Relaxed point defects in AsV3Ag4Hg4O16 (Cmc21)

Each is one defect in a periodic cell, named by the atoms that it adds and removes. Nearby atoms may have rearranged, and its site needn't be the most stable one. Unless it was free, the lattice is the bulk crystal's, which may come from another functional.

One As vacancy (Ag16As3Hg16O64V12, charge -4, atomic moments summing to 1 μB), relaxed in r2SCAN:
111
Lattice="0 -10.8988 0 7.1633 -5.4494 10.1892 -7.1633 -5.4494 10.1892" pbc="T T T"
O -0.211 -10.584 0.548
O 0.119 -5.333 1.47
V 0.006 -6.979 1.91
Ag -0.23 -11.334 2.488
Ag 0.018 -3.62 2.853
O -0.005 -7.204 3.674
O -2.163 -4.923 3.735
O -2.217 -10.327 3.983
O 2.208 -10.343 3.978
O 2.297 -4.867 3.993
O -0.044 -12.712 4.09
Hg 1.745 -6.879 5.054
Hg -1.67 -6.815 5.083
Hg 1.744 -12.293 5.239
Hg -1.75 -12.339 5.312
O 1.472 -8.775 6.386
Ag -3.583 -4.025 6.351
O 1.454 -14.26 6.518
Ag -3.579 -9.453 6.537
Ag 3.701 -9.535 6.463
O -1.343 -8.737 6.495
O 3.474 -6.461 6.513
Ag 3.625 -4.107 6.529
O -1.368 -14.386 6.551
O 3.563 -11.975 6.554
O -3.292 -6.418 6.567
O 0.127 -5.829 6.62
O -3.426 -11.89 6.667
O 0.053 -11.15 6.793
As 0.078 -9.472 7.031
V 0.077 -4.172 7.115
V 3.568 -6.822 8.248
V 3.663 -12.196 8.303
V -3.414 -6.681 8.311
V -3.491 -12.133 8.419
O 3.471 -8.489 8.622
O -3.436 -8.358 8.732
O 3.741 -13.864 8.847
Ag 0.061 -12.394 8.8
O 0.117 -9.157 8.758
O 5.065 -6.209 8.795
O 0.093 -14.749 8.878
O -3.576 -13.776 8.892
O 2.268 -11.529 8.921
O 5.051 -11.299 8.861
Ag 0.091 -6.77 8.855
O -4.845 -5.947 8.856
O -4.906 -11.3 8.987
O 2.284 -5.98 9.014
O -2.059 -5.921 9.041
O -2.094 -11.419 9.084
Hg 5.342 -14.88 9.919
Hg -5.397 -14.999 10.064
Hg -5.34 -9.536 10.094
Hg -1.848 -9.464 10.196
Hg 1.753 -9.498 10.206
Hg -1.796 -15.022 10.301
Hg 5.14 -9.751 10.305
Hg 1.795 -15.115 10.358
O -6.089 -7.912 11.141
O 1.277 -13.04 11.244
O -1.29 -7.641 11.285
O -5.78 -13.22 11.415
O 5.719 -13.031 11.443
O 1.503 -7.452 11.439
O -1.543 -13.142 11.484
O -0.185 -10.709 11.591
O -0.041 -16.049 11.711
Ag 3.561 -12.383 11.727
Ag 4.112 -6.599 11.713
O -3.618 -15.416 11.755
O 3.555 -15.367 11.761
Ag -3.72 -12.244 11.779
O 2.963 -10.214 11.798
O -3.526 -9.933 11.771
Ag -4.547 -6.564 11.794
O 4.96 -8.533 11.939
As -0.102 -12.363 11.973
V 0.034 -6.862 12.026
V 3.659 -9.524 13.345
V -3.603 -15.06 13.498
V 3.587 -15.05 13.526
V -3.532 -9.555 13.479
O 0.021 -12.597 13.665
Ag 0.235 -9.566 13.68
O -0.018 -18.12 13.759
O -3.622 -7.857 13.803
Ag -0.027 -14.96 13.898
O -3.607 -13.378 13.911
O 3.611 -13.381 13.934
O 3.556 -7.942 14.047
O -2.046 -10.19 14.146
O -2.168 -15.775 14.168
O 2.136 -15.742 14.21
O 2.318 -10.272 14.33
Hg -1.824 -17.714 15.134
Hg 1.817 -17.607 15.222
Hg -1.786 -12.031 15.238
Hg 1.875 -12.097 15.296
O -1.396 -13.899 16.282
O 1.447 -19.379 16.405
O -1.431 -19.402 16.506
O 1.475 -13.858 16.465
O 0.041 -16.27 16.632
O 0.026 -10.873 16.639
V -0.002 -14.6 17.025
As 0.034 -9.234 17.011
O 0.105 -19.753 18.676
O -0.148 -14.38 18.735
Ag 0.076 -17.416 18.78
Ag -0.234 -12.459 19.835

One interstitial O atom (Ag16As4Hg16O65V12, charge -2), loosely relaxed in r2SCAN:
113
Lattice="0 -10.8988 0 7.1633 -5.4494 10.1892 -7.1633 -5.4494 10.1892" pbc="T T T"
O 0.003 -5.464 0.659
O 0.059 -10.82 1.43
V 0.007 -6.878 1.653
As 0.025 -1.585 1.804
Ag 0.029 -9.62 3.266
O 0.001 -6.354 3.26
O -0.013 -1.897 3.497
Ag 0.061 -4.168 3.774
O -2.251 -10.418 3.97
O 2.337 -10.424 4.016
O 2.418 -5.065 4.026
O -2.33 -5.051 4.132
Hg -1.795 -12.156 5.128
Hg 1.769 -12.149 5.13
O 0.129 -8.458 5.067
Hg -1.716 -6.97 5.084
Hg 1.782 -7.008 5.1
O -1.436 -13.99 6.211
O 1.398 -14.004 6.157
O -0.017 -10.845 6.38
O -0.012 -5.48 6.532
Ag -3.533 -4.111 6.506
O -3.719 -11.905 6.589
O 3.634 -11.824 6.648
Ag 3.499 -9.44 6.643
O 3.578 -6.44 6.641
Ag 3.478 -4.085 6.564
Ag -3.618 -9.546 6.709
O -3.69 -6.429 6.723
As -0.042 -9.174 6.814
O -1.613 -8.391 6.854
V -0.014 -3.823 6.88
O 1.484 -8.416 7.175
V -3.644 -12.296 8.323
V 3.563 -12.159 8.371
V -3.632 -6.683 8.437
V 3.592 -6.65 8.388
Ag 0.004 -12.032 8.534
O 0.005 -14.414 8.606
O -3.627 -13.989 8.73
O -0.201 -9.455 8.688
Ag -0.017 -6.789 8.653
O 3.49 -13.847 8.761
O -2.231 -11.613 8.934
O -3.738 -8.356 8.9
O 3.732 -8.291 8.922
O 2.189 -11.361 9.023
O 2.167 -5.942 9.03
O 4.974 -5.809 8.982
O -4.982 -11.532 9.071
O 4.968 -11.496 9.074
O -2.181 -5.979 9.065
O -5.016 -5.906 9.117
Hg 1.742 -9.429 9.991
Hg -1.757 -14.99 10.139
Hg -5.362 -9.567 10.109
Hg -1.855 -9.571 10.105
Hg 5.352 -9.539 10.139
Hg 1.755 -14.976 10.164
Hg -5.332 -14.936 10.201
Hg 5.31 -14.901 10.155
O 1.434 -7.725 11.333
O 5.761 -7.67 11.325
O -1.419 -13.178 11.375
O 1.426 -13.139 11.368
O -5.717 -7.77 11.419
O -1.384 -7.641 11.432
O 0.051 -16.16 11.512
O -5.714 -13.264 11.546
O 5.741 -13.277 11.536
O -0.022 -10.767 11.546
O 3.557 -15.399 11.729
O -3.475 -9.939 11.689
Ag -3.557 -6.875 11.748
O -3.508 -15.408 11.768
Ag -3.589 -12.305 11.769
Ag 3.59 -12.274 11.754
O 3.642 -9.951 11.77
Ag 3.575 -6.864 11.801
As -0.003 -12.41 11.95
V 0.043 -6.922 11.99
V -3.452 -15.136 13.494
V 3.54 -15.102 13.464
V -3.448 -9.698 13.466
V 3.543 -9.719 13.505
Ag 0.054 -9.493 13.599
O 0.074 -18.059 13.747
O -0.001 -12.678 13.651
Ag 0.026 -15.037 13.754
O -3.473 -13.463 13.938
O 3.571 -13.43 13.907
O -3.483 -8.041 13.928
O 3.539 -8.046 13.936
O 2.075 -10.458 14.048
O -2.039 -15.911 14.098
O 2.123 -15.832 14.08
O -1.996 -10.41 14.055
Hg -1.755 -17.755 15.308
Hg 1.765 -17.736 15.281
Hg 1.804 -12.256 15.258
Hg -1.78 -12.231 15.277
O 1.374 -19.654 16.44
O -1.466 -14.121 16.396
O 1.391 -14.11 16.368
O -1.464 -19.614 16.497
O -0.021 -16.52 16.696
O -0.054 -11.115 16.734
V -0.03 -14.826 17.037
As -0.036 -9.447 17.082
O -0.014 -20.051 18.781
Ag -0.014 -17.661 18.844
O -0.018 -14.497 18.752
Ag -0.024 -12.182 18.935

One interstitial O atom (Ag16As4Hg16O65V12, charge -1, atomic moments summing to 0.9 μB), loosely relaxed in r2SCAN:
113
Lattice="0 -10.8988 0 7.1633 -5.4494 10.1892 -7.1633 -5.4494 10.1892" pbc="T T T"
O 0.007 -5.513 0.646
O 0.067 -10.811 1.536
V 0.003 -6.902 1.671
As 0.025 -1.602 1.826
O -0.007 -6.364 3.27
Ag 0.037 -9.733 3.367
O -0.024 -1.911 3.515
Ag 0.06 -4.176 3.777
O -2.108 -10.369 3.896
O 2.181 -10.412 3.933
O 2.402 -5.068 4.025
O -2.326 -5.038 4.14
O 0.111 -8.509 4.996
Hg -1.827 -12.157 5.109
Hg 1.813 -12.181 5.113
Hg 1.762 -6.964 5.115
Hg -1.735 -6.921 5.124
O 1.406 -14.029 6.142
O -1.432 -13.998 6.2
O -0.016 -10.85 6.323
O -0.016 -5.496 6.54
Ag -3.529 -4.106 6.519
O -3.699 -11.872 6.584
O 3.625 -11.798 6.645
Ag 3.493 -4.086 6.566
Ag -3.623 -9.511 6.701
Ag 3.513 -9.427 6.686
O -3.7 -6.427 6.735
O 3.586 -6.437 6.659
As -0.047 -9.199 6.805
O -1.594 -8.374 6.828
V -0.013 -3.828 6.87
O 1.457 -8.357 7.067
V -3.621 -12.271 8.32
V 3.558 -12.147 8.371
V 3.594 -6.643 8.404
Ag 0.009 -12.027 8.544
V -3.635 -6.675 8.451
O 0.009 -14.395 8.589
O -0.157 -9.482 8.637
O -3.605 -13.964 8.722
Ag -0.014 -6.791 8.655
O 3.49 -13.837 8.751
O -2.214 -11.577 8.939
O -3.72 -8.351 8.91
O 3.717 -8.293 8.922
O 2.182 -11.352 9.029
O 2.164 -5.939 9.044
O 4.977 -5.807 9.004
O -4.964 -11.53 9.08
O 4.959 -11.492 9.085
O -2.181 -5.97 9.071
O -5.019 -5.901 9.137
Hg 1.757 -9.462 10.048
Hg -1.748 -14.988 10.13
Hg 5.303 -14.871 10.13
Hg -5.362 -9.568 10.115
Hg -1.837 -9.562 10.093
Hg 5.368 -9.535 10.136
Hg 1.743 -14.973 10.153
Hg -5.325 -14.909 10.176
O 1.439 -7.737 11.337
O 5.769 -7.653 11.309
O -1.43 -13.193 11.368
O 1.423 -13.152 11.364
O -5.716 -7.765 11.425
O -1.379 -7.664 11.413
O 0.049 -16.174 11.533
O -5.732 -13.325 11.612
O 5.746 -13.324 11.589
O -0.033 -10.787 11.551
O 3.558 -15.386 11.725
Ag 3.587 -12.27 11.75
O -3.488 -9.943 11.697
Ag -3.544 -6.875 11.744
O -3.519 -15.401 11.767
Ag -3.6 -12.3 11.764
O 3.662 -9.949 11.775
Ag 3.575 -6.855 11.784
As -0.012 -12.434 11.95
V 0.042 -6.938 11.989
V 3.594 -15.087 13.448
V -3.527 -15.133 13.483
V -3.458 -9.703 13.467
V 3.548 -9.708 13.508
O -0.01 -12.723 13.648
Ag 0.043 -9.506 13.601
O 0.064 -18.062 13.748
Ag 0.027 -15.098 13.771
O -3.537 -13.469 13.928
O 3.594 -13.426 13.889
O -3.491 -8.041 13.927
O 3.546 -8.031 13.931
O 2.079 -10.452 14.042
O -2.135 -15.902 14.128
O 2.212 -15.838 14.106
O -2.009 -10.421 14.057
Hg -1.755 -17.75 15.312
Hg 1.76 -17.736 15.288
Hg -1.785 -12.237 15.272
Hg 1.789 -12.243 15.253
O 1.385 -19.648 16.44
O -1.464 -14.114 16.391
O 1.389 -14.102 16.352
O -1.457 -19.605 16.494
O -0.019 -16.512 16.694
O -0.049 -11.108 16.734
V -0.027 -14.818 17.034
As -0.028 -9.44 17.078
O -0.008 -20.039 18.778
Ag -0.008 -17.649 18.841
O -0.008 -14.489 18.75
Ag -0.025 -12.172 18.934

One interstitial Ag atom (Ag17As4Hg16O64V12, charge +1), loosely relaxed in r2SCAN:
113
Lattice="0 -10.8988 0 7.1633 -5.4494 10.1892 -7.1633 -5.4494 10.1892" pbc="T T T"
O 0.122 -10.685 1.284
O -0.016 -5.31 1.41
As 0.167 -1.447 1.615
V -0.005 -6.993 1.807
O 0.07 -12.616 3.317
Ag -0.032 -9.625 3.515
O -0.02 -7.268 3.543
Ag -2.033 -2.094 3.516
Ag -0.11 -4.242 3.611
O -2.157 -10.516 3.922
O 2.097 -4.934 3.897
O 2.118 -10.449 3.991
O -2.324 -5.045 4.031
Hg 1.866 -12.293 5.037
Hg -1.774 -6.897 5.118
Hg 1.773 -6.761 5.074
Hg -1.663 -11.681 5.911
O -1.399 -14.006 6.177
O 1.433 -14.041 6.174
O -1.31 -8.779 6.233
O 1.544 -8.543 6.369
O -0.031 -5.55 6.405
O 3.573 -6.383 6.636
Ag -3.496 -4.046 6.561
O -3.731 -11.858 6.708
O 3.633 -11.839 6.707
O 0.257 -10.964 6.697
Ag 3.68 -9.513 6.739
Ag -3.592 -9.434 6.699
O -3.518 -6.43 6.654
Ag 3.555 -4.025 6.657
V -0.004 -3.877 6.825
As 0.143 -9.264 6.984
V 3.586 -12.11 8.429
V -3.563 -6.661 8.387
V 3.602 -6.633 8.364
V -3.634 -12.148 8.454
O 0.005 -14.536 8.557
O 0.027 -8.954 8.652
Ag 0.004 -6.567 8.721
O -3.584 -13.82 8.818
O 3.531 -13.787 8.822
O -3.568 -8.336 8.824
O 3.667 -8.286 8.85
Ag 0.04 -12.222 8.875
O -5.001 -5.915 8.947
O -2.171 -11.39 8.984
O 2.188 -5.905 9.043
O 5.005 -5.837 8.985
O -5.028 -11.435 9.145
O 5.006 -11.412 9.109
O 2.172 -11.336 9.069
O -2.17 -5.89 9.068
Hg -5.318 -14.979 10.134
Hg 5.366 -14.94 10.126
Hg -1.76 -15.009 10.219
Hg 1.76 -14.975 10.193
Hg -1.815 -9.583 10.168
Hg 1.825 -9.553 10.211
Hg 5.434 -9.568 10.216
Hg -5.375 -9.534 10.195
O 5.903 -7.613 11.167
O -1.47 -13.158 11.303
O 5.749 -13.201 11.342
O -1.359 -7.752 11.26
O 1.479 -7.74 11.321
O -5.564 -7.626 11.268
O -5.755 -13.18 11.363
O 1.377 -13.152 11.359
Ag 3.591 -6.828 11.383
O 0.027 -16.233 11.571
O -0.068 -10.8 11.588
O -3.598 -9.964 11.733
O -3.601 -15.39 11.808
O 3.571 -15.405 11.763
Ag 3.592 -12.407 11.786
Ag -3.634 -12.318 11.803
O 3.628 -10.032 11.753
Ag -3.393 -6.809 11.783
As -0.058 -12.456 11.978
V 0.035 -7.013 11.95
V 3.586 -15.192 13.5
V -3.616 -15.146 13.536
V 3.418 -9.872 13.472
V -3.612 -9.687 13.464
O -0.036 -18.19 13.674
O -0.097 -12.79 13.653
Ag -0.09 -9.611 13.721
Ag -0.006 -15.158 13.796
O 3.178 -8.211 13.923
O -3.533 -8.017 13.879
O -3.64 -13.475 13.95
O 3.622 -13.532 13.967
O 1.988 -10.694 13.965
O 2.163 -15.928 14.144
O -2.225 -10.474 14.11
O -2.198 -15.881 14.186
Hg -1.77 -17.732 15.302
Hg 1.692 -17.736 15.296
Hg -1.824 -12.275 15.272
Hg 1.761 -12.343 15.29
O -1.408 -19.594 16.417
O -1.386 -14.082 16.435
O 1.446 -14.118 16.435
O 1.435 -8.758 16.359
O -0.009 -16.52 16.693
O -0.027 -11.09 16.679
As 0.013 -9.425 17.029
V 0.012 -14.843 17.084
O 0.042 -20.004 18.715
O 0.026 -14.568 18.812
Ag -0.009 -12.218 18.811
Ag -0.021 -17.643 18.873

One interstitial Hg atom (Ag16As4Hg17O64V12, charge +2), loosely relaxed in r2SCAN:
113
Lattice="0 -10.8988 0 7.1633 -5.4494 10.1892 -7.1633 -5.4494 10.1892" pbc="T T T"
O -0.043 -5.379 1.334
O 0.365 -10.826 1.727
V -0.02 -7.053 1.727
As 0.218 -1.623 1.966
O -0.04 -7.358 3.483
Ag -0.003 -4.351 3.597
O 0.08 -1.954 3.636
Hg 0.162 -9.592 3.775
O -2.013 -10.38 3.941
O 2.214 -10.499 4.046
O -2.141 -5.018 4.028
O 2.191 -4.974 3.96
Hg 1.88 -12.36 5.147
Hg -1.808 -12.221 5.142
Hg -1.782 -6.785 5.22
Hg 1.703 -6.723 5.179
O 1.253 -8.669 6.12
O -1.345 -14.051 6.239
O 1.503 -14.137 6.317
O -1.549 -8.643 6.314
Ag 3.632 -4.111 6.315
O -0.087 -10.991 6.534
O -0.011 -5.6 6.561
O -3.596 -11.856 6.705
O 3.617 -11.758 6.674
Ag 3.476 -9.341 6.687
O 3.51 -6.42 6.709
Ag -3.721 -9.5 6.776
O -3.635 -6.385 6.776
Ag -3.39 -4.073 6.77
As -0.112 -9.337 6.933
V 0.032 -3.915 6.933
V -3.577 -12.104 8.438
V 3.432 -11.882 8.388
V -3.635 -6.651 8.504
V 3.561 -6.621 8.453
Ag -0.042 -12.207 8.643
O -0.028 -8.978 8.594
O -0.025 -14.522 8.654
Hg 5.188 -14.278 8.815
Ag -0.031 -6.613 8.836
O -3.519 -13.771 8.864
O 3.249 -13.576 8.908
O 2.012 -11.077 8.892
O -3.638 -8.325 8.899
O 3.609 -8.284 8.919
O -2.17 -11.319 9.045
O 4.978 -5.836 9.024
O -5.014 -11.384 9.082
O 4.861 -11.274 9.092
O 2.153 -5.872 9.123
O -5.078 -5.922 9.151
O -2.226 -5.912 9.171
Hg -5.31 -14.989 10.198
Hg -5.361 -9.551 10.22
Hg -1.777 -9.537 10.22
Hg 1.696 -14.991 10.307
Hg -1.758 -14.949 10.261
Hg 1.789 -9.46 10.283
Hg 5.396 -9.412 10.26
Ag 5.481 -15.722 11.168
O 5.789 -13.271 11.219
O -5.725 -13.219 11.3
O 1.446 -13.032 11.278
O -1.399 -13.096 11.384
O -1.33 -7.738 11.384
O 1.501 -7.679 11.436
O 5.938 -7.549 11.388
O 0.002 -10.709 11.64
O -5.55 -7.821 11.551
O 0.017 -16.196 11.708
Ag 3.692 -12.322 11.734
O -3.516 -15.412 11.846
Ag -3.611 -12.315 11.78
O -3.529 -9.964 11.788
O 3.703 -9.934 11.789
Ag -3.415 -6.845 11.843
O 3.417 -15.362 11.915
Ag 3.627 -6.881 11.87
As 0.032 -12.378 11.979
V 0.052 -6.977 12.071
V -3.529 -9.714 13.507
V 3.637 -9.691 13.527
V -3.534 -15.133 13.557
V 3.622 -15.081 13.616
O 0.069 -12.697 13.666
O 0.055 -18.175 13.802
Ag 0.007 -9.623 13.793
Ag 0.105 -15.06 13.855
O -3.645 -13.469 13.937
O 3.64 -13.407 13.958
O -3.449 -8.057 14
O 3.632 -8.018 13.971
O 2.198 -10.437 14.079
O -2.094 -15.795 14.21
O -2.146 -10.52 14.168
O 2.271 -15.8 14.388
Hg 1.823 -17.731 15.331
Hg -1.703 -17.645 15.331
Hg -1.814 -12.351 15.259
Hg 1.851 -12.258 15.277
O -1.309 -19.589 16.383
O 1.576 -19.63 16.425
O -1.482 -14.072 16.5
O 1.344 -14.044 16.486
O 0.071 -11.113 16.594
O -0.027 -16.488 16.735
As 0.134 -9.458 16.917
V -0.049 -14.801 17.135
O 0.056 -20.105 18.648
O -0.036 -14.534 18.874
Ag -0.065 -12.159 18.908
Ag -0.042 -17.448 18.962

One interstitial Hg atom (Ag16As4Hg17O64V12, charge +1, atomic moments summing to 0.7 μB), loosely relaxed in r2SCAN:
113
Lattice="0 -10.8988 0 7.1633 -5.4494 10.1892 -7.1633 -5.4494 10.1892" pbc="T T T"
O -0.034 -5.337 1.314
O 0.382 -10.835 1.692
V -0.016 -7.011 1.721
As 0.222 -1.628 1.953
O -0.036 -7.27 3.478
Ag 0 -4.338 3.601
O 0.073 -1.952 3.627
Hg 0.123 -9.57 3.766
O 2.247 -10.477 4.03
O -2.102 -10.384 3.954
O -2.158 -5.009 4.013
O 2.208 -4.961 3.956
Hg 1.855 -12.338 5.149
Hg -1.796 -12.235 5.143
Hg -1.768 -6.799 5.198
Hg 1.719 -6.757 5.159
O -1.335 -14.093 6.247
O 1.298 -8.682 6.197
O 1.501 -14.152 6.335
O -1.521 -8.653 6.33
Ag 3.631 -4.106 6.317
O -0.083 -11.019 6.558
O 0.005 -5.63 6.569
O -3.597 -11.885 6.696
O 3.622 -11.788 6.672
Ag -3.681 -9.511 6.739
Ag 3.5 -9.362 6.668
O 3.531 -6.422 6.71
O -3.622 -6.408 6.763
Ag -3.396 -4.087 6.757
V 0.04 -3.946 6.946
As -0.09 -9.36 6.95
V -3.588 -12.13 8.432
V 3.429 -11.896 8.388
V -3.623 -6.679 8.494
V 3.571 -6.627 8.453
Ag -0.049 -12.229 8.638
O -0.041 -9.009 8.624
O -0.028 -14.546 8.676
Hg 5.186 -14.311 8.837
Ag -0.025 -6.643 8.823
O -3.541 -13.8 8.868
O 3.239 -13.583 8.92
O 2.013 -11.087 8.886
O -3.615 -8.355 8.892
O 3.61 -8.289 8.92
O -2.187 -11.355 9.049
O 4.983 -5.843 9.048
O -5.023 -11.396 9.057
O 4.851 -11.278 9.097
O -5.064 -5.959 9.144
O 2.161 -5.882 9.111
O -2.225 -5.928 9.16
Hg -5.304 -15.002 10.211
Hg -5.349 -9.561 10.209
Hg -1.779 -9.534 10.215
Hg 1.689 -14.982 10.302
Hg -1.761 -14.946 10.259
Hg 1.788 -9.444 10.276
Hg 5.396 -9.419 10.26
Ag 5.489 -15.675 11.234
O 5.786 -13.229 11.218
O -5.731 -13.19 11.295
O 1.439 -13.002 11.283
O -1.399 -13.075 11.394
O -1.325 -7.705 11.388
O 1.498 -7.654 11.449
O 5.937 -7.551 11.377
O -0.007 -10.676 11.636
O -5.542 -7.839 11.557
O 0.014 -16.166 11.692
Ag 3.684 -12.315 11.725
O -3.501 -15.39 11.825
Ag -3.616 -12.304 11.764
O -3.506 -9.951 11.784
O 3.677 -9.92 11.779
Ag -3.43 -6.834 11.837
O 3.393 -15.344 11.892
Ag 3.644 -6.872 11.857
As 0.027 -12.345 11.982
V 0.05 -6.946 12.075
V -3.521 -15.11 13.545
V -3.518 -9.696 13.507
V 3.622 -9.682 13.519
V 3.565 -15.075 13.604
O 0.068 -12.656 13.673
O 0.041 -18.139 13.811
Ag 0.074 -15.02 13.845
Ag 0.009 -9.591 13.795
O -3.624 -13.442 13.935
O 3.598 -13.399 13.962
O -3.441 -8.039 14.005
O 3.621 -8.009 13.969
O 2.184 -10.425 14.073
O -2.084 -15.774 14.201
O -2.136 -10.495 14.173
O 2.202 -15.794 14.351
Hg 1.821 -17.729 15.331
Hg -1.72 -17.648 15.333
Hg -1.812 -12.346 15.263
Hg 1.854 -12.262 15.288
O -1.304 -19.6 16.414
O 1.577 -19.647 16.416
O -1.465 -14.077 16.511
O 1.36 -14.075 16.502
O 0.077 -11.13 16.602
O -0.036 -16.509 16.742
As 0.143 -9.474 16.931
V -0.04 -14.82 17.143
O 0.081 -20.124 18.663
O -0.029 -14.551 18.878
Ag -0.063 -12.168 18.934
Ag -0.053 -17.493 18.957

One interstitial V atom (Ag16As4Hg16O64V13, charge +5), loosely relaxed in r2SCAN:
113
Lattice="0 -10.8988 0 7.1633 -5.4494 10.1892 -7.1633 -5.4494 10.1892" pbc="T T T"
O 0.207 -2.27 0.517
O -0.283 -10.55 1.401
As -0.548 -1.283 1.687
O -0.118 -5.354 1.847
V -0.169 -7.103 1.982
O -0.339 -1.825 3.259
O -0.075 -7.495 3.658
Ag 0.049 -9.796 3.806
Ag 0.181 -4.048 3.775
O 2.185 -10.578 3.979
O -2.029 -5.027 4.014
O 2.283 -5.015 3.957
O -2.188 -10.335 4.064
Hg 1.758 -6.875 5.024
Hg 1.834 -12.28 5.106
Hg -1.799 -12.101 5.273
Hg -1.736 -6.826 5.317
O 1.412 -14.08 6.089
O -1.403 -14.01 6.26
O 1.451 -8.667 6.264
O -1.423 -8.657 6.513
O 0.011 -5.576 6.462
Ag 3.594 -3.972 6.471
O 3.777 -12.304 6.555
O 0.054 -11.027 6.622
O 3.545 -6.366 6.572
Ag -3.763 -9.329 6.703
O -3.601 -6.248 6.744
O -3.666 -11.719 6.757
Ag -3.512 -3.881 6.826
V 0.02 -3.905 6.845
Ag 3.562 -9.462 6.877
As 0.058 -9.356 6.986
V 3.908 -12.223 8.28
V 3.638 -6.457 8.267
Ag -0.284 -12.378 8.452
V -3.666 -11.939 8.511
V -3.584 -6.53 8.461
O 0.089 -14.568 8.582
Ag -0.008 -6.694 8.65
O 5.493 -11.896 8.724
O 2.919 -10.806 8.698
O 0.211 -9.071 8.673
O 4.972 -5.558 8.784
O -3.721 -13.608 8.941
O -3.601 -8.227 8.874
O 3.424 -13.711 9.006
O 2.206 -5.88 8.961
O -2.155 -11.301 9.087
O 3.871 -8.133 9.128
O -5.012 -5.867 9.116
O -2.144 -5.796 9.12
O -4.97 -11.057 9.186
Hg -1.761 -9.458 10.038
Hg 1.468 -10.666 10.107
Hg 6.57 -10.246 10.123
Hg -5.482 -14.982 10.206
Hg 1.812 -14.978 10.203
Hg -1.842 -14.867 10.166
Hg 5.266 -14.767 10.155
Hg -5.086 -8.82 10.557
V 3.664 -8.136 10.827
O 1.296 -13.076 11.2
O 1.952 -7.895 11.18
O -1.111 -7.766 11.18
O -5.995 -13.203 11.303
O 4.888 -6.975 11.428
O -1.554 -13.19 11.464
O 5.499 -13.086 11.515
O 0.373 -16.383 11.607
O -0.04 -10.812 11.6
O -3.615 -9.983 11.633
O 4.121 -9.608 11.583
O -3.696 -15.529 11.71
Ag -3.841 -12.324 11.688
Ag -3.089 -6.79 11.85
V 0.334 -7.143 11.859
O 3.443 -15.056 12.02
As -0.092 -12.507 12.009
Ag 3.405 -12.349 12.024
Ag 2.941 -17.341 12.8
V -3.608 -15.232 13.431
V -3.499 -9.764 13.397
V 3.822 -9.716 13.478
O 0.305 -7.42 13.539
O 2.401 -10.64 13.608
O 0.078 -12.762 13.673
Ag 0.036 -15.182 13.818
V 3.556 -14.927 13.75
O -3.699 -13.554 13.769
Ag 0.137 -9.729 13.825
O -3.418 -8.085 13.755
O -2.118 -15.945 13.937
O -2.064 -10.579 13.882
O 3.606 -8.165 14.132
O 2.192 -15.822 14.363
O 3.527 -13.304 14.351
Hg -1.712 -17.788 15.131
Hg -1.886 -12.361 15.064
Hg 1.776 -12.065 15.37
Hg 1.694 -17.734 15.643
O 1.45 -8.989 16.134
O -1.343 -8.871 16.132
O -1.659 -14.141 16.211
O -0.108 -16.515 16.4
O 1.198 -14.044 16.416
O 0.012 -11.23 16.657
V -0.215 -14.849 16.886
As 0.012 -9.533 16.917
O 0.018 -20.027 18.571
O -0.385 -14.601 18.6
Ag 0.559 -17.808 18.661
Ag -0.072 -12.259 18.707
